Relaxed structures: amorphous SiO2/HfO2 with an oxide layer of 50% Na and 50% W

Each slab has the added oxide between SiO2 below and HfO2 above. Learned potentials melted, quenched and relaxed it. DFT then relaxed only its middle, for up to 12 steps.

A slab (Hf24Na4O110Si24W4), relaxed in r2SCAN:
166
Lattice="10.5 0 0 0 10.5 0 0 0 30" pbc="T T F"
O 9.89 1.242 5.439
O 2.17 0.05 5.48
O 4.675 0.869 5.505
O 7.197 1.579 5.682
O 4.207 8.718 5.842
O 5.341 3.475 5.961
Si 0.76 0.581 6.133
Si 3.661 10.243 6.11
Si 5.706 1.906 6.225
O 4.379 6.017 6.219
O 2.787 3.875 6.322
Si 8.631 1.666 6.433
Si 4.265 4.461 6.674
Si 4.683 7.5 6.832
O 0.191 9.733 6.839
O 8.65 3.185 7.022
O 0.354 4.46 6.99
O 1.183 1.843 7.058
O 6.298 7.531 7.094
Si 1.56 3.396 7.269
O 8.454 5.859 7.397
Si 9.352 4.511 7.626
O 8.646 0.603 7.675
O 3.704 10.429 7.735
O 5.608 1.663 7.842
Si 7.62 7.162 7.981
O 8.622 8.437 7.978
Si 9.533 9.768 7.982
O 3.813 7.754 8.188
O 4.452 4.374 8.299
Si 4.726 0.668 8.765
O 2.054 3.38 8.815
O 9.582 4.357 9.222
Si 3.233 4.377 9.394
O 7.064 6.778 9.427
O 10.214 9.97 9.391
O 5.916 10.191 9.414
O 2.617 5.874 9.584
Si 3.282 7.36 9.678
O 3.924 1.204 10.055
O 9.785 1.986 10.345
O 2.206 8.404 10.352
Si 9.8 0.411 10.633
O 4.627 7.247 10.571
Si 9.61 3.571 10.661
O 3.965 3.903 10.74
Si 6.224 7.14 10.749
Si 6.709 10.079 10.851
O 8.238 0.084 10.987
O 6.748 8.546 11.315
O 8.154 3.816 11.427
Si 4.156 0.766 11.614
O 0.402 3.932 11.565
O 0.552 10.465 11.58
Si 1.756 9.34 11.654
O 6.572 5.987 11.781
O 5.724 0.397 11.862
O 3.14 10.109 12.03
Si 4.106 3.597 12.313
Si 7.124 4.624 12.409
O 3.938 2.001 12.615
O 5.692 3.834 12.767
O 1.258 8.476 12.909
O 2.814 4.21 13.04
Si 1.12 4.317 13.013
O 0.977 5.939 12.961
O 3.403 7.167 13.49
Si 1.784 7.137 13.65
O 8.01 5.027 13.713
O 8.084 7.811 13.861
O 7.847 0.462 14.186
O 0.493 3.575 14.248
Na 5.726 1.43 14.287
O 5.773 9.274 14.545
Si 7.79 6.35 14.665
Na 9.644 1.852 14.891
O 6.207 6.404 14.897
Hf 4.668 7.617 14.913
W 7.681 9.345 14.865
O 1.426 7.03 15.233
O 9.316 9.325 15.728
O 8.739 6.38 15.971
Na 0.044 4.809 16.115
O 3.941 6.156 16.212
O 7.882 2.67 16.315
O 3.411 8.488 16.306
O 5.012 2.714 16.458
O 7.114 8.872 16.637
W 2.264 7.122 16.969
Hf 3.983 4.357 17.122
Hf 8.9 8.026 17.304
O 6.014 4.804 17.366
O 2.068 5.333 17.393
W 6.628 2.869 17.484
O 0.54 7.762 17.475
O 1.649 2.638 17.736
Na 5.063 9.145 17.822
O 6.501 1.316 18.397
O 9.687 1.448 18.714
O 2.674 7.689 18.713
O 7.823 7.029 18.761
O 9.465 9.179 18.904
O 7.43 3.733 19.005
O 4.367 4.103 19.006
O 5.161 7.188 19.138
W 0.744 2.281 19.191
O 4.274 0.206 19.28
Hf 6.368 5.645 19.331
O 10.368 3.893 19.518
Hf 0.883 8.551 19.532
O 1.214 0.309 19.663
O 10.42 6.92 20.14
Hf 6.04 0.468 20.356
Hf 9.215 0.297 20.463
O 2.276 2.438 20.451
Hf 8.68 3.55 20.646
Hf 3.824 7.406 20.611
Hf 8.665 7.582 20.599
O 7.579 9.561 20.556
Hf 3.047 0.373 20.745
O 2.58 5.763 20.728
O 7.691 1.746 20.755
Hf 3.493 4.09 20.777
O 7.941 5.543 20.81
O 2.403 8.912 20.891
O 5.141 5.525 21.132
O 4.881 1.939 21.195
O 10.199 2.06 21.186
O 4.992 9.24 21.214
O 10.178 9.15 21.236
O 3.796 0.361 22.796
O 9.046 0.358 22.79
O 9.056 3.848 22.791
O 3.805 3.854 22.795
O 3.798 7.363 22.799
O 9.05 7.357 22.792
O 1.074 0.358 22.99
O 6.324 0.357 22.991
O 1.083 3.855 22.983
O 6.333 3.856 22.983
O 1.076 7.357 22.99
O 6.325 7.358 22.993
Hf 5.211 2.108 23.278
Hf 10.462 2.107 23.275
Hf 5.216 5.605 23.28
Hf 10.467 5.603 23.274
Hf 5.209 9.109 23.284
Hf 10.461 9.108 23.276
Hf 2.545 0.359 24.38
Hf 7.797 0.356 24.376
Hf 2.549 3.855 24.378
Hf 7.8 3.852 24.374
Hf 2.547 7.357 24.381
Hf 7.8 7.355 24.377
O 9.09 2.102 24.749
O 3.844 5.606 24.748
O 9.094 5.602 24.742
O 9.09 9.107 24.747
O 1.397 2.111 24.805
O 3.84 2.108 24.753
O 6.65 2.109 24.804
O 1.403 5.605 24.803
O 6.655 5.604 24.804
O 1.398 9.108 24.803
O 3.838 9.113 24.756
O 6.65 9.107 24.806

A slab (Hf24Na4O110Si24W4), relaxed in r2SCAN:
166
Lattice="10.5 0 0 0 10.5 0 0 0 30" pbc="T T F"
O 2.688 8.373 5.477
O 5.634 8.903 5.516
O 8.114 7.74 5.574
O 8.917 5.226 5.809
O 0.233 7.231 5.798
O 9.83 2.774 6.021
O 2.514 5.866 6.146
O 7.098 3.295 6.225
Si 9.237 6.753 6.237
Si 4.132 8.754 6.178
O 1.936 1.716 6.297
Si 1.753 7.309 6.324
Si 7.04 8.724 6.321
O 4.581 2.198 6.486
Si 8.638 3.799 6.522
O 4.945 4.82 6.467
O 7.721 10.191 6.54
Si 0.407 1.832 6.848
O 3.812 10.216 6.786
O 10.269 0.332 6.893
Si 5.612 3.394 6.89
Si 3.354 1.25 6.998
Si 3.883 5.871 7.042
O 4.424 7.41 7.066
Si 8.854 0.055 7.652
O 6.888 8.104 7.842
O 9.16 6.843 7.86
O 1.863 7.658 7.943
O 8.757 3.938 8.149
O 0.353 2.418 8.387
O 8.46 1.379 8.502
O 5.71 3.415 8.495
O 3.043 1.366 8.566
O 3.432 5.638 8.597
Si 8.254 7.881 8.714
O 9.001 9.326 8.697
Si 9.342 2.672 8.98
Si 2.546 6.866 9.222
Si 5.264 3.264 10.038
Si 2.995 1.295 10.119
O 3.291 7.992 10.122
O 1.551 6.1 10.274
O 8.184 7.65 10.306
O 1.446 0.946 10.453
O 3.772 2.691 10.472
O 3.866 0.03 10.599
O 9.437 2.798 10.594
O 5.372 4.732 10.729
O 6.278 2.283 10.866
Si 3.371 9.14 11.262
O 9.829 9.697 11.287
Si 0.696 0.03 11.601
Si 8.629 8.595 11.592
O 1.1 3.83 11.657
Si 1.673 5.356 11.732
Si 10.357 2.837 11.959
O 1.907 9.462 11.965
O 7.221 9.294 12.105
Si 4.784 4.832 12.233
O 3.242 5.252 12.157
O 4.548 8.738 12.3
O 0.24 1.323 12.515
Si 6.032 2.066 12.466
O 9.143 7.6 12.725
O 5.375 0.642 12.793
O 0.89 6.217 12.844
Si 5.818 9.585 12.902
O 5.074 3.333 12.956
O 9.566 3.485 13.22
O 5.685 5.728 13.243
O 7.421 2.042 13.273
Na 7.272 7.213 14.043
Si 8.348 3.011 14.167
W 0.007 7.289 14.192
O 0.403 8.975 14.311
O 6.003 9.137 14.443
O 7.501 4.29 14.634
W 5.609 4.793 15.019
O 3.854 5.318 15.002
O 9.12 6.963 15.213
O 8.858 2.17 15.491
O 1.218 6.652 15.473
Na 1.795 10.155 15.627
O 5.275 3.207 15.789
O 3.864 0.478 15.85
O 6.178 5.919 16.191
Hf 5.014 9.412 16.192
O 3.572 8.123 16.253
Hf 2.854 6.256 16.448
O 10.181 4.138 16.752
Na 8.427 5.623 16.782
O 0.648 1.255 16.901
W 9.849 2.466 17.075
Hf 4.47 1.938 17.182
O 2.513 4.514 17.334
O 5.721 0.312 17.533
O 6.16 8.196 17.586
O 8.584 2.2 18.409
O 2.999 2.038 18.456
O 5.78 2.676 18.521
O 2.968 6.737 18.637
O 8.263 6.683 18.738
O 0.189 9.674 18.817
O 2.737 9.701 18.834
O 0.455 2.847 18.866
O 0.443 6.282 18.871
Hf 1.473 0.894 19.141
Hf 6.782 1.081 19.114
Hf 1.601 4.608 19.069
O 7.706 9.606 19.121
W 6.802 7.719 19.179
Hf 1.383 8.085 19.304
O 5.831 6.114 19.462
Hf 4.081 6.474 20.332
O 5.273 8.325 20.266
O 5.352 0.709 20.375
Na 4.337 2.785 20.357
Hf 9.397 6.157 20.434
Hf 9.305 9.767 20.398
Hf 9.433 2.843 20.468
O 2.981 4.739 20.549
Hf 3.955 9.905 20.47
O 10.453 1.006 20.551
O 0.147 4.517 20.678
O 10.45 8.015 20.72
O 7.998 1.159 20.831
O 8.134 4.48 20.802
O 2.571 0.873 20.873
O 7.897 7.879 20.89
O 2.714 8.02 20.884
O 3.893 2.78 22.523
O 9.144 2.772 22.525
O 3.899 6.272 22.523
O 9.148 6.275 22.522
O 3.898 9.77 22.525
O 9.147 9.772 22.524
O 1.368 2.773 22.72
O 6.618 2.774 22.719
O 1.374 6.275 22.714
O 6.623 6.275 22.722
O 1.371 9.774 22.72
O 6.622 9.773 22.716
Hf 2.484 1.024 23.009
Hf 7.735 1.024 23.009
Hf 2.487 4.524 23.007
Hf 7.735 4.524 23.008
Hf 2.49 8.025 23.009
Hf 7.74 8.024 23.01
Hf 5.148 2.774 24.106
Hf 10.398 2.772 24.109
Hf 5.152 6.273 24.108
Hf 10.405 6.273 24.104
Hf 5.155 9.772 24.107
Hf 10.402 9.771 24.108
O 1.048 1.022 24.536
O 3.858 1.029 24.477
O 6.298 1.022 24.532
O 9.107 1.024 24.482
O 1.049 4.524 24.53
O 3.855 4.527 24.483
O 6.297 4.522 24.533
O 9.108 4.527 24.479
O 1.055 8.022 24.531
O 3.863 8.023 24.483
O 6.304 8.025 24.534
O 9.114 8.025 24.482

A slab (Hf24Na4O110Si24W4), relaxed in r2SCAN:
166
Lattice="10.5 0 0 0 10.5 0 0 0 30" pbc="T T F"
O 8.064 9.692 5.403
O 6.904 7.275 5.644
O 8.141 2.042 5.844
O 1.685 6.778 5.914
O 9.667 7.594 5.918
O 1.143 9.414 5.908
O 4.306 6.373 6.04
Si 8.178 8.204 6.108
O 1.596 1.596 6.222
O 2.412 4.269 6.282
Si 8.206 0.493 6.398
Si 0.683 7.931 6.442
O 10.346 3.455 6.596
Si 2.838 5.842 6.567
Si 5.647 7.048 6.696
Si 0.858 0.258 6.79
O 9.749 0.4 6.912
Si 1.409 3.101 6.855
Si 8.802 3.103 6.921
O 8.108 4.556 7.096
O 5.395 8.51 7.426
O 6.993 0.261 7.492
O 7.948 8.412 7.729
O 6.148 6.028 7.844
O 0.767 7.976 8.072
O 2.857 6.079 8.161
Si 6.639 9.309 8.161
O 8.52 2.298 8.317
O 1.36 10.481 8.312
O 1.627 2.932 8.442
Si 7.375 5.182 8.413
Si 0.899 9.18 9.163
O 6.852 3.969 9.347
O 8.262 6.078 9.446
Si 3.382 5.819 9.646
Si 7.704 2.622 9.697
O 6.401 9.345 9.72
O 3.562 4.204 9.786
O 9.912 9.459 9.816
Si 2.38 3.096 9.889
O 6.701 1.422 10.035
O 4.703 6.636 10.07
O 1.891 8.96 10.398
O 3.12 1.807 10.61
O 2.228 6.305 10.678
Si 6.54 0.018 10.817
O 1.229 3.622 10.899
O 8.62 2.805 11.014
Si 8.177 6.255 11.073
Si 9.232 9.233 11.274
O 8.747 7.719 11.446
O 5.096 0.23 11.515
O 6.661 5.992 11.642
Si 5.268 6.878 11.599
O 7.964 10.216 11.597
O 9.12 5.189 11.817
Si 3.714 0.959 11.864
Si 1.616 9.207 11.972
O 5.484 8.3 12.153
Si 2.485 6.431 12.274
O 0.029 9.536 12.292
Si 8.806 3.682 12.398
O 2.491 10.496 12.394
Si 1.145 3.93 12.487
O 4.074 6.059 12.527
O 2.157 7.937 12.792
O 1.379 5.469 12.935
O 10.292 3.243 13.03
O 2.44 3.239 13.135
O 4.175 1.553 13.331
Na 5.699 4.352 13.377
O 7.729 3.615 13.526
Na 4.919 9.464 13.831
Na 0.278 0.742 14.117
Si 3.228 2.466 14.292
O 4.274 3.406 15.116
O 2.145 1.799 15.257
O 10.152 6.287 15.477
O 6.538 9.855 15.515
Na 8.663 4.385 15.654
O 0.317 9.021 15.878
O 3.903 9.401 16.083
O 10.185 1.538 16.198
O 0.742 3.972 16.567
O 5.084 1.372 16.669
O 2.152 7.105 16.661
W 0.317 7.332 16.653
W 5.373 10.026 16.783
W 1.198 2.357 16.939
W 4.73 3.276 16.976
O 6.505 3.619 16.971
O 4.247 5.039 17.183
O 9.039 8.297 17.344
Hf 9.877 10.249 17.283
O 7.685 5.79 17.436
O 1.488 0.377 17.493
O 5.677 8.182 17.531
O 3.023 2.697 17.622
Hf 3.897 6.981 17.721
O 8.108 0.533 17.814
O 0.161 6.569 18.378
Hf 7.479 7.526 18.359
O 0.579 2.338 18.811
O 5.659 10.397 18.761
Hf 6.985 4.638 18.9
O 5.44 2.9 18.973
O 5.621 6.205 19.057
O 10.432 9.841 19.17
Hf 7.129 1.367 19.278
Hf 1.786 0.289 19.423
O 8.285 3.146 19.38
O 3.095 6.73 19.395
O 3.12 9.336 19.364
O 8.286 6.031 19.834
O 7.929 8.687 19.97
Hf 10.171 6.253 20.255
O 3.373 1.162 20.423
Hf 9.982 2.605 20.465
Hf 4.652 9.899 20.469
O 8.612 1 20.595
O 3.335 4.425 20.703
Hf 4.465 6.109 20.713
Hf 4.388 2.86 20.784
O 0.209 4.447 20.934
Hf 9.332 9.625 20.86
O 5.918 1.06 21.021
O 5.918 4.485 21.006
O 0.636 0.977 21.063
O 0.156 8.005 21.075
O 5.218 8.056 21.068
O 2.347 2.758 22.647
O 2.352 6.254 22.647
O 2.347 9.751 22.646
O 7.603 2.755 22.655
O 7.603 6.248 22.652
O 7.597 9.758 22.654
O 5.073 2.754 22.84
O 5.075 6.254 22.848
O 10.324 6.258 22.844
O 5.071 9.757 22.849
O 10.317 9.754 22.838
O 10.323 2.758 22.851
Hf 0.933 1.004 23.127
Hf 6.188 1.006 23.138
Hf 0.938 4.508 23.132
Hf 6.19 4.503 23.135
Hf 0.937 8.008 23.128
Hf 6.186 8.005 23.135
Hf 3.6 2.754 24.231
Hf 8.851 2.755 24.242
Hf 3.6 6.253 24.234
Hf 8.853 6.255 24.236
Hf 3.597 9.754 24.233
Hf 8.851 9.754 24.235
O 2.301 1.004 24.599
O 7.554 1.008 24.614
O 2.302 4.51 24.609
O 7.554 4.504 24.613
O 2.304 8.006 24.604
O 7.556 8.004 24.605
O 4.742 1.009 24.659
O 9.996 1 24.655
O 4.744 4.5 24.654
O 9.998 4.51 24.66
O 4.745 8.004 24.659
O 9.998 8.007 24.657

A slab (Hf24Na4O110Si24W4), relaxed in r2SCAN:
166
Lattice="10.5 0 0 0 10.5 0 0 0 30" pbc="T T F"
O 3.106 8.949 5.43
O 0.48 10.253 5.459
O 5.95 8.423 5.582
O 4.925 0.256 5.911
O 8.492 9.428 6.018
Si 4.584 9.181 6.108
O 8.967 1.576 6.16
Si 1.683 9.349 6.153
Si 9.61 0.079 6.338
O 7.892 6.78 6.256
Si 7.364 8.308 6.426
O 0.907 7.991 6.547
O 6.48 2.259 6.674
O 8.209 4.13 6.85
O 10.202 5.732 6.969
Si 5.309 1.259 7.115
Si 8.014 2.541 7.082
Si 8.597 5.654 7.2
O 3.987 2.076 7.484
O 2.145 10.183 7.465
Si 0.682 6.831 7.625
O 4.511 8.769 7.702
O 10.131 0.107 7.895
O 2.105 6.207 7.997
O 7.072 8.589 8.009
O 5.833 0.377 8.378
O 1.533 2.036 8.444
Si 1.116 0.447 8.459
Si 5.747 9.278 8.648
O 8.243 2.182 8.654
Si 3.064 2.583 8.682
O 3.358 4.165 8.749
O 8.265 6.064 8.75
O 0.012 7.313 9.03
Si 2.675 5.5 9.316
Si 9.246 6.697 9.845
O 1.293 10.29 9.898
O 3.561 1.993 10.102
Si 8.758 2.01 10.191
O 3.541 6.596 10.165
O 5.597 8.947 10.217
O 1.534 4.991 10.373
O 8.738 0.379 10.694
O 10.117 2.61 10.669
O 8.714 7.921 10.755
O 9.403 5.483 10.909
O 7.497 2.561 11.169
Si 1.601 9.933 11.411
O 1.886 8.334 11.5
Si 3.07 7.218 11.609
Si 3.26 1.942 11.668
Si 5.571 8.838 11.831
O 2.742 0.43 12
Si 1.709 4.675 11.951
Si 9.302 0.153 12.186
O 2.288 3.168 12.175
Si 8.295 7.938 12.309
O 4.244 8.06 12.308
O 6.687 7.787 12.409
O 0.364 10.292 12.363
O 4.574 2.125 12.538
Si 9.373 5.208 12.488
O 2.631 5.921 12.498
O 5.784 10.28 12.501
Si 7.887 2.59 12.728
O 0.372 4.729 12.882
O 8.628 9.37 12.94
O 9.069 1.494 13.091
O 8.358 4.11 13.119
O 8.898 6.657 13.142
Si 5.456 1.098 13.418
Na 0.595 2.317 13.627
O 6.742 2.043 13.722
Na 6.656 6.449 14.492
O 4.772 0.648 14.782
O 5.321 4.699 15
O 0.896 1.532 15.642
Na 1.64 9.863 15.68
O 5.567 7.525 16.189
O 2.873 8.001 16.482
O 3.618 2.94 16.649
W 5.104 4.135 16.608
Hf 4.95 0.971 16.732
Na 8.801 1.359 16.738
O 6.155 2.636 16.66
O 10.009 9.748 16.833
Hf 1.663 2.319 17.148
O 3.074 0.386 17.194
O 0.07 3.725 17.189
O 3.759 5.478 17.218
O 6.494 10.372 17.175
W 4.264 7.391 17.308
O 6.439 5.13 17.561
O 10.206 7 17.622
W 10.066 8.662 18.189
O 4.535 8.842 18.566
Hf 10.498 4.908 18.706
O 8.222 8.544 18.683
O 7.996 3.384 18.778
O 1.392 8.914 18.773
O 1.434 1.211 18.922
O 1.83 3.725 18.91
O 8.441 0.792 19.038
O 4.92 0.937 19.018
O 5.058 3.813 19.087
O 4.762 6.489 19.1
Hf 6.826 10.197 19.125
O 8.483 5.782 19.217
O 1.609 6.177 19.155
Hf 2.961 10.309 19.168
W 6.922 4.676 19.365
Hf 3.304 4.978 19.507
O 10.15 3.535 20.229
O 10.054 8.63 20.251
Hf 8.571 2.124 20.503
Hf 8.389 7.397 20.53
Hf 4.937 2.285 20.582
Hf 1.39 2.402 20.563
Hf 1.355 7.586 20.572
Hf 4.804 7.763 20.623
O 6.603 8.686 20.587
O 3.085 8.816 20.701
O 3.154 0.981 20.931
O 3.265 3.507 20.914
O 6.729 3.516 20.851
O 6.668 6.077 20.883
O 6.675 0.966 20.963
O 10.244 1.14 21.103
O 3.223 6.27 21.096
O 10.197 6.309 21.072
O 1.434 2.133 22.671
O 4.935 2.133 22.674
O 8.435 2.134 22.674
O 1.436 7.385 22.68
O 4.935 7.381 22.677
O 8.439 7.385 22.677
O 1.439 4.857 22.869
O 4.937 4.854 22.871
O 8.438 4.857 22.874
O 1.438 10.106 22.872
O 4.939 10.104 22.869
O 8.437 10.106 22.871
Hf 3.189 0.718 23.154
Hf 6.689 0.72 23.157
Hf 10.187 0.72 23.155
Hf 3.188 5.971 23.159
Hf 6.688 5.969 23.159
Hf 10.188 5.972 23.162
Hf 1.438 3.382 24.256
Hf 4.937 3.382 24.26
Hf 8.438 3.382 24.26
Hf 1.437 8.635 24.264
Hf 4.937 8.633 24.261
Hf 8.437 8.634 24.261
O 3.187 2.087 24.625
O 6.688 2.086 24.631
O 10.187 2.087 24.627
O 3.189 7.337 24.633
O 6.688 7.337 24.63
O 10.186 7.339 24.635
O 3.187 4.528 24.684
O 6.686 4.528 24.686
O 10.19 4.528 24.684
O 3.189 9.779 24.685
O 6.686 9.779 24.685
O 10.187 9.781 24.684

A slab (Hf24Na4O110Si24W4), relaxed in r2SCAN:
166
Lattice="10.5 0 0 0 10.5 0 0 0 29" pbc="T T F"
O 5.563 3.87 5.009
O 8.309 4.967 5.023
O 2.836 3.386 5.243
O 0.028 6.51 5.283
O 0.514 9.245 5.399
O 0.252 3.848 5.506
O 1.137 1.319 5.701
Si 7.028 4.199 5.711
Si 9.777 5.136 5.745
O 6.629 0.207 5.903
O 9.182 0.542 5.922
O 7.637 2.713 5.919
Si 4.324 3.213 5.885
O 4.456 1.588 6.014
Si 1.472 2.885 5.98
Si 0.607 7.782 6.113
O 4.326 9.26 6.062
Si 0.201 0.11 6.234
Si 7.81 1.194 6.419
O 2.194 7.564 6.431
Si 5.103 0.162 6.455
O 6.644 5.121 7.006
Si 3.623 8.075 7.002
O 4.559 6.758 7.215
O 4.365 4.037 7.308
O 9.522 5.233 7.332
O 10.154 7.907 7.436
O 1.792 2.909 7.571
Si 5.218 5.362 7.774
O 0.399 10.289 7.855
O 7.838 1.337 8.021
O 5.194 0.178 8.063
O 3.38 8.829 8.427
O 9.985 3.085 8.469
Si 9.092 4.426 8.654
Si 10.381 8.952 8.668
Si 1.029 2.983 8.953
O 7.684 3.707 9.107
Si 4.364 9.881 9.188
Si 7.879 2.084 9.448
O 5.158 5.163 9.431
O 8.967 9.133 9.477
O 1.432 4.38 9.665
O 0.998 8.687 9.772
O 9.553 5.377 9.914
O 1.07 1.801 10.044
O 5.632 9.326 10.044
O 3.507 0.401 10.086
O 6.809 1.233 10.277
O 9.046 2.211 10.634
Si 0.519 5.288 10.645
O 4.345 2.803 10.698
Si 4.742 4.394 10.869
O 1.394 6.593 11.017
Si 9.049 9.31 11.104
Si 6.322 10.387 11.056
Si 10.427 1.543 11.183
Si 3.962 1.346 11.339
Si 0.984 8.145 11.307
O 10.096 10.499 11.391
O 3.493 5.067 11.633
O 7.597 9.618 11.748
O 9.869 8.063 11.75
Na 8.516 4.226 11.867
O 5.99 4.437 11.946
O 5.223 0.551 12.033
O 0.317 4.71 12.129
O 4.565 8.292 12.094
O 1.955 8.848 12.32
O 2.796 1.34 12.428
O 0.358 2.14 12.596
Hf 2.111 5.137 13.02
Si 1.75 2.013 13.467
W 3.541 8.307 13.466
Si 6.202 4.107 13.576
O 5.566 2.565 13.822
O 2.404 3.431 13.858
O 7.741 4.163 13.87
O 2.424 6.856 13.86
O 3.484 9.825 14.43
O 4.832 7.482 14.538
O 5.232 4.936 14.605
Na 7.539 8.717 14.697
O 1.362 1.281 14.819
O 6.565 0.157 15.019
O 0.917 5.205 15.295
Na 9.082 5.306 15.29
O 7.247 6.509 15.308
W 5.735 1.62 15.394
W 5.633 6.361 15.881
O 0.903 9.092 15.857
O 4.164 1.294 16.145
Hf 2.279 10.48 16.054
O 6.797 2.631 16.427
O 3.466 6.08 16.361
O 8.586 8.35 16.673
Na 0.174 2.536 16.774
W 1.833 5.598 16.759
O 5.584 7.936 16.86
Hf 10.333 8.667 17.436
O 5.964 5.306 17.511
O 1.419 0.932 17.591
O 1.953 4.069 17.708
O 9.065 5.028 17.691
O 0.926 6.821 17.711
O 2.862 9.441 17.804
Hf 7.547 3.687 18.071
O 5.92 10.24 18.115
O 9.288 10.271 18.069
Hf 7.594 8.997 18.391
O 8.976 2.429 18.479
Hf 4.507 8.605 18.491
O 3.916 6.866 19.071
O 9.235 7.734 19.107
O 6.274 2.73 19.224
O 6.365 7.703 19.338
Hf 2.234 0.375 19.36
O 3.617 1.907 19.416
Hf 9.448 5.822 19.482
Hf 9.587 0.955 19.642
Hf 5.511 5.84 19.559
Hf 5.578 1.013 19.653
Hf 2.275 3.517 19.681
O 0.918 2.027 19.849
O 7.596 4.962 19.905
O 0.553 9.946 20.021
O 7.613 10.381 20.044
O 4.033 4.505 20.128
O 0.604 4.764 20.069
O 4.089 9.919 20.069
O 2.296 0.758 21.722
O 5.801 0.756 21.721
O 9.299 0.76 21.722
O 2.305 6.009 21.735
O 5.804 6.008 21.735
O 9.306 6.013 21.741
O 2.3 3.482 21.926
O 5.803 3.481 21.924
O 9.302 3.485 21.93
O 2.304 8.729 21.919
O 5.802 8.727 21.919
O 9.303 8.732 21.927
Hf 0.553 4.6 22.223
Hf 4.052 4.597 22.215
Hf 7.552 4.599 22.22
Hf 0.554 9.847 22.203
Hf 4.053 9.845 22.201
Hf 7.552 9.845 22.205
Hf 2.299 2.007 23.31
Hf 5.801 2.007 23.308
Hf 9.299 2.007 23.311
Hf 2.306 7.262 23.317
Hf 5.803 7.261 23.318
Hf 9.305 7.264 23.323
O 0.548 0.712 23.678
O 4.051 0.714 23.673
O 7.549 0.712 23.678
O 0.55 3.154 23.744
O 4.05 3.155 23.739
O 7.549 3.154 23.743
O 0.56 5.966 23.698
O 4.056 5.965 23.69
O 7.553 5.966 23.695
O 0.557 8.41 23.737
O 4.054 8.411 23.738
O 7.551 8.409 23.739
